Relaxed structures from a DFT study of CHF3 adsorbed on bare Mo(110)

They can include metastable forms and reference structures, such as a clean host or a free molecule. Learned potentials proposed many of the starting structures, and made any amorphous part.

A slab (CF3HMo64), relaxed in r2SCAN+rVV10 with the first 32 atoms held:
69
Lattice="10.8912 0 0 -3.6304 10.2683 0 0 0 24" pbc="T T F"
Mo 0.908 1.284 5
Mo 3.63 1.284 5
Mo 6.353 1.284 5
Mo 9.076 1.284 5
Mo 0 3.851 5
Mo 2.723 3.851 5
Mo 5.446 3.851 5
Mo 8.168 3.851 5
Mo -0.908 6.418 5
Mo 1.815 6.418 5
Mo 4.538 6.418 5
Mo 7.261 6.418 5
Mo -1.815 8.985 5
Mo 0.908 8.985 5
Mo 3.63 8.985 5
Mo 6.353 8.985 5
Mo 0 0 7.223
Mo 2.723 0 7.223
Mo 5.446 0 7.223
Mo 8.168 0 7.223
Mo -0.908 2.567 7.223
Mo 1.815 2.567 7.223
Mo 4.538 2.567 7.223
Mo 7.261 2.567 7.223
Mo -1.815 5.134 7.223
Mo 0.908 5.134 7.223
Mo 3.63 5.134 7.223
Mo 6.353 5.134 7.223
Mo -2.723 7.701 7.223
Mo 0 7.701 7.223
Mo 2.723 7.701 7.223
Mo 5.446 7.701 7.223
Mo 0.91 1.287 9.456
Mo 3.632 1.284 9.456
Mo 6.355 1.283 9.453
Mo 9.077 1.284 9.454
Mo 8.168 3.85 9.453
Mo -0.001 3.85 9.454
Mo 2.724 3.853 9.459
Mo 5.442 3.854 9.458
Mo -0.908 6.419 9.453
Mo 1.818 6.415 9.455
Mo 4.536 6.414 9.457
Mo 7.262 6.416 9.456
Mo -1.816 8.984 9.456
Mo 0.906 8.985 9.452
Mo 3.629 8.987 9.452
Mo 6.352 8.983 9.455
Mo 8.167 0 11.59
Mo 1.81 2.561 11.584
Mo 4.54 2.556 11.576
Mo 7.262 2.564 11.585
Mo 9.982 2.565 11.587
Mo -1.812 5.134 11.586
Mo 0.898 5.134 11.577
Mo 3.628 5.138 11.624
Mo 6.363 5.138 11.584
Mo -2.721 7.703 11.59
Mo 0.001 7.702 11.588
Mo 2.723 7.712 11.575
Mo 5.45 7.713 11.576
Mo -0.909 10.266 11.588
Mo 1.816 10.267 11.588
Mo 7.259 10.267 11.59
F 3.638 5.08 14.321
H 4.465 6.87 14.724
F 5.717 5.312 14.926
C 4.496 5.834 15.068
F 4.123 5.719 16.337

A slab (CF3HMo64), relaxed in r2SCAN+rVV10 with the first 32 atoms held:
69
Lattice="10.8912 0 0 -3.6304 10.2683 0 0 0 24" pbc="T T F"
Mo 0.908 1.284 5
Mo 3.63 1.284 5
Mo 6.353 1.284 5
Mo 9.076 1.284 5
Mo 0 3.851 5
Mo 2.723 3.851 5
Mo 5.446 3.851 5
Mo 8.168 3.851 5
Mo -0.908 6.418 5
Mo 1.815 6.418 5
Mo 4.538 6.418 5
Mo 7.261 6.418 5
Mo -1.815 8.985 5
Mo 0.908 8.985 5
Mo 3.63 8.985 5
Mo 6.353 8.985 5
Mo 0 0 7.223
Mo 2.723 0 7.223
Mo 5.446 0 7.223
Mo 8.168 0 7.223
Mo -0.908 2.567 7.223
Mo 1.815 2.567 7.223
Mo 4.538 2.567 7.223
Mo 7.261 2.567 7.223
Mo -1.815 5.134 7.223
Mo 0.908 5.134 7.223
Mo 3.63 5.134 7.223
Mo 6.353 5.134 7.223
Mo -2.723 7.701 7.223
Mo 0 7.701 7.223
Mo 2.723 7.701 7.223
Mo 5.446 7.701 7.223
Mo 0.909 1.283 9.452
Mo 3.632 1.284 9.454
Mo 6.356 1.287 9.457
Mo 9.077 1.284 9.456
Mo 2.723 3.85 9.452
Mo -0.003 3.854 9.458
Mo 5.445 3.85 9.454
Mo 8.169 3.853 9.458
Mo -0.91 6.414 9.457
Mo 1.816 6.416 9.457
Mo 4.537 6.418 9.453
Mo 7.264 6.414 9.455
Mo -1.817 8.986 9.452
Mo 0.906 8.983 9.455
Mo 3.63 8.984 9.456
Mo 6.352 8.985 9.452
Mo 2.721 0 11.59
Mo 1.817 2.564 11.584
Mo 4.535 2.565 11.587
Mo 7.255 2.56 11.584
Mo 9.985 2.555 11.574
Mo 0.919 5.137 11.583
Mo 3.634 5.134 11.585
Mo 6.344 5.134 11.577
Mo 9.072 5.138 11.625
Mo -2.722 7.711 11.575
Mo 0.004 7.713 11.576
Mo 2.724 7.703 11.59
Mo 5.446 7.702 11.588
Mo -3.63 10.266 11.588
Mo 1.814 10.266 11.59
Mo 4.536 10.265 11.589
F -1.779 5.052 14.292
H -0.896 6.816 14.688
F 0.313 5.222 14.871
C -0.89 5.779 15.03
F -1.25 5.67 16.302

A slab (CF3HMo64), relaxed in r2SCAN+rVV10 with the first 32 atoms held:
69
Lattice="10.8912 0 0 -3.6304 10.2683 0 0 0 24" pbc="T T F"
Mo 0.908 1.284 5
Mo 3.63 1.284 5
Mo 6.353 1.284 5
Mo 9.076 1.284 5
Mo 0 3.851 5
Mo 2.723 3.851 5
Mo 5.446 3.851 5
Mo 8.168 3.851 5
Mo -0.908 6.418 5
Mo 1.815 6.418 5
Mo 4.538 6.418 5
Mo 7.261 6.418 5
Mo -1.815 8.985 5
Mo 0.908 8.985 5
Mo 3.63 8.985 5
Mo 6.353 8.985 5
Mo 0 0 7.223
Mo 2.723 0 7.223
Mo 5.446 0 7.223
Mo 8.168 0 7.223
Mo -0.908 2.567 7.223
Mo 1.815 2.567 7.223
Mo 4.538 2.567 7.223
Mo 7.261 2.567 7.223
Mo -1.815 5.134 7.223
Mo 0.908 5.134 7.223
Mo 3.63 5.134 7.223
Mo 6.353 5.134 7.223
Mo -2.723 7.701 7.223
Mo 0 7.701 7.223
Mo 2.723 7.701 7.223
Mo 5.446 7.701 7.223
Mo 0.91 1.286 9.457
Mo 3.632 1.282 9.454
Mo 6.354 1.284 9.452
Mo 9.078 1.285 9.455
Mo 8.168 3.85 9.452
Mo -0.001 3.851 9.456
Mo 2.724 3.853 9.459
Mo 5.443 3.852 9.456
Mo -0.908 6.418 9.452
Mo 1.817 6.413 9.455
Mo 4.537 6.414 9.458
Mo 7.261 6.418 9.455
Mo -1.816 8.985 9.455
Mo 0.905 8.986 9.451
Mo 3.63 8.986 9.453
Mo 6.351 8.983 9.457
Mo 8.167 -0.001 11.588
Mo 1.812 2.558 11.58
Mo 4.54 2.557 11.578
Mo 7.261 2.565 11.586
Mo 9.98 2.565 11.586
Mo 0.898 5.135 11.585
Mo 3.633 5.135 11.619
Mo 6.363 5.136 11.578
Mo 9.074 5.135 11.585
Mo -2.721 7.702 11.588
Mo 0.001 7.705 11.585
Mo 2.723 7.715 11.568
Mo 5.449 7.707 11.588
Mo -0.907 10.265 11.588
Mo 1.814 10.267 11.59
Mo 7.259 10.267 11.59
F 3.577 5.103 14.346
H 2.535 6.787 14.702
F 1.452 5.101 14.823
C 2.601 5.751 15.04
F 2.904 5.667 16.33

A slab (CF3HMo64), relaxed in r2SCAN+rVV10 with the first 32 atoms held:
69
Lattice="10.8912 0 0 -3.6304 10.2683 0 0 0 24" pbc="T T F"
Mo 0.908 1.284 5
Mo 3.63 1.284 5
Mo 6.353 1.284 5
Mo 9.076 1.284 5
Mo 0 3.851 5
Mo 2.723 3.851 5
Mo 5.446 3.851 5
Mo 8.168 3.851 5
Mo -0.908 6.418 5
Mo 1.815 6.418 5
Mo 4.538 6.418 5
Mo 7.261 6.418 5
Mo -1.815 8.985 5
Mo 0.908 8.985 5
Mo 3.63 8.985 5
Mo 6.353 8.985 5
Mo 0 0 7.223
Mo 2.723 0 7.223
Mo 5.446 0 7.223
Mo 8.168 0 7.223
Mo -0.908 2.567 7.223
Mo 1.815 2.567 7.223
Mo 4.538 2.567 7.223
Mo 7.261 2.567 7.223
Mo -1.815 5.134 7.223
Mo 0.908 5.134 7.223
Mo 3.63 5.134 7.223
Mo 6.353 5.134 7.223
Mo -2.723 7.701 7.223
Mo 0 7.701 7.223
Mo 2.723 7.701 7.223
Mo 5.446 7.701 7.223
Mo 0.909 1.286 9.457
Mo 3.631 1.283 9.456
Mo 6.354 1.284 9.451
Mo 9.077 1.284 9.454
Mo -0.001 3.85 9.454
Mo 8.169 3.849 9.451
Mo 2.725 3.853 9.459
Mo 5.441 3.853 9.457
Mo -0.908 6.418 9.451
Mo 1.818 6.413 9.453
Mo 4.537 6.415 9.458
Mo 7.261 6.417 9.456
Mo -1.816 8.985 9.456
Mo 0.905 8.986 9.451
Mo 3.631 8.987 9.451
Mo 6.351 8.982 9.458
Mo 8.166 0 11.587
Mo 10.89 -0.001 11.59
Mo 1.81 2.561 11.585
Mo 4.54 2.555 11.576
Mo 7.262 2.565 11.586
Mo 9.981 2.567 11.586
Mo -1.813 5.134 11.587
Mo 0.898 5.135 11.576
Mo 3.629 5.138 11.63
Mo 6.364 5.135 11.575
Mo -2.72 7.702 11.587
Mo 0.002 7.702 11.589
Mo 2.721 7.712 11.565
Mo 5.447 7.707 11.589
Mo -0.908 10.265 11.588
Mo 1.815 10.266 11.589
F 3.639 5.082 14.28
H 3.051 6.972 14.65
C 3.7 6.199 15.067
F 4.97 6.596 15.105
F 3.321 5.839 16.288

A slab (CF3HMo64), relaxed in rev-vdW-DF2 with the first 32 atoms held:
69
Lattice="10.9054 0 0 -3.6351 10.2817 0 0 0 24.0312" pbc="T T F"
Mo 0.909 1.286 5.007
Mo 3.635 1.286 5.007
Mo 6.361 1.286 5.007
Mo 9.088 1.286 5.007
Mo 0 3.856 5.007
Mo 2.727 3.856 5.007
Mo 5.453 3.856 5.007
Mo 8.179 3.856 5.007
Mo -0.909 6.426 5.007
Mo 1.817 6.426 5.007
Mo 4.544 6.426 5.007
Mo 7.27 6.426 5.007
Mo -1.817 8.997 5.007
Mo 0.909 8.997 5.007
Mo 3.635 8.997 5.007
Mo 6.361 8.997 5.007
Mo 0 0 7.232
Mo 2.727 0 7.232
Mo 5.453 0 7.232
Mo 8.179 0 7.232
Mo -0.909 2.57 7.232
Mo 1.817 2.57 7.232
Mo 4.544 2.57 7.232
Mo 7.27 2.57 7.232
Mo -1.817 5.141 7.232
Mo 0.909 5.141 7.232
Mo 3.635 5.141 7.232
Mo 6.361 5.141 7.232
Mo -2.727 7.711 7.232
Mo 0 7.711 7.232
Mo 2.727 7.711 7.232
Mo 5.453 7.711 7.232
Mo 0.91 1.285 9.464
Mo 3.636 1.285 9.464
Mo 6.363 1.287 9.466
Mo 9.088 1.285 9.466
Mo -0.001 3.857 9.466
Mo 2.727 3.855 9.464
Mo 5.452 3.855 9.465
Mo 8.18 3.857 9.467
Mo -0.911 6.423 9.466
Mo 1.818 6.425 9.466
Mo 4.543 6.426 9.465
Mo 7.271 6.425 9.464
Mo -1.818 8.998 9.464
Mo 0.909 8.996 9.464
Mo 3.635 8.996 9.466
Mo 6.36 8.997 9.464
Mo 1.818 2.568 11.598
Mo 4.543 2.569 11.599
Mo 7.268 2.567 11.598
Mo 9.997 2.565 11.594
Mo -1.819 5.142 11.612
Mo 0.914 5.143 11.598
Mo 3.637 5.141 11.598
Mo 6.358 5.141 11.595
Mo -2.725 7.716 11.594
Mo 0.001 7.717 11.593
Mo 2.726 7.712 11.601
Mo 5.453 7.712 11.6
Mo -3.635 10.28 11.6
Mo -0.91 10.28 11.601
Mo 1.816 10.279 11.6
Mo 4.543 10.28 11.6
F -1.756 5.088 14.718
H -0.816 6.873 14.858
F 0.378 5.275 15.184
C -0.823 5.875 15.323
F -1.122 5.945 16.63

A slab (CF3HMo64), relaxed in vdW-DF2 with the first 32 atoms held:
69
Lattice="11.1831 0 0 -3.7277 10.5435 0 0 0 24.6432" pbc="T T F"
Mo 0.932 1.318 5.134
Mo 3.727 1.318 5.134
Mo 6.523 1.318 5.134
Mo 9.319 1.318 5.134
Mo 0 3.954 5.134
Mo 2.796 3.954 5.134
Mo 5.592 3.954 5.134
Mo 8.387 3.954 5.134
Mo -0.932 6.59 5.134
Mo 1.864 6.59 5.134
Mo 4.66 6.59 5.134
Mo 7.456 6.59 5.134
Mo -1.864 9.226 5.134
Mo 0.932 9.226 5.134
Mo 3.727 9.226 5.134
Mo 6.523 9.226 5.134
Mo 0 0 7.417
Mo 2.796 0 7.417
Mo 5.592 0 7.417
Mo 8.387 0 7.417
Mo -0.932 2.636 7.417
Mo 1.864 2.636 7.417
Mo 4.66 2.636 7.417
Mo 7.456 2.636 7.417
Mo -1.864 5.272 7.417
Mo 0.932 5.272 7.417
Mo 3.727 5.272 7.417
Mo 6.523 5.272 7.417
Mo -2.796 7.907 7.417
Mo 0 7.907 7.417
Mo 2.796 7.907 7.417
Mo 5.592 7.907 7.417
Mo 0.933 1.317 9.71
Mo 3.728 1.318 9.709
Mo 6.525 1.319 9.71
Mo 9.32 1.318 9.711
Mo 0 3.954 9.711
Mo 2.796 3.953 9.71
Mo 5.591 3.954 9.71
Mo 8.387 3.954 9.711
Mo -0.933 6.588 9.71
Mo 1.864 6.588 9.711
Mo 4.659 6.59 9.71
Mo 7.455 6.589 9.709
Mo -1.865 9.226 9.709
Mo 0.932 9.226 9.709
Mo 3.727 9.225 9.711
Mo 6.523 9.226 9.71
Mo 1.865 2.634 11.895
Mo 4.659 2.634 11.897
Mo 7.454 2.634 11.896
Mo 10.251 2.632 11.893
Mo 0.936 5.274 11.897
Mo 3.73 5.272 11.896
Mo 6.521 5.273 11.894
Mo 9.317 5.274 11.901
Mo -2.794 7.911 11.894
Mo 0 7.913 11.89
Mo 2.795 7.909 11.899
Mo 5.592 7.908 11.898
Mo -3.727 10.542 11.898
Mo -0.932 10.542 11.899
Mo 1.863 10.541 11.898
Mo 4.659 10.542 11.898
F -1.691 5.213 15.311
H -0.711 6.985 15.402
F 0.514 5.375 15.506
C -0.672 5.982 15.821
F -0.796 6.01 17.176
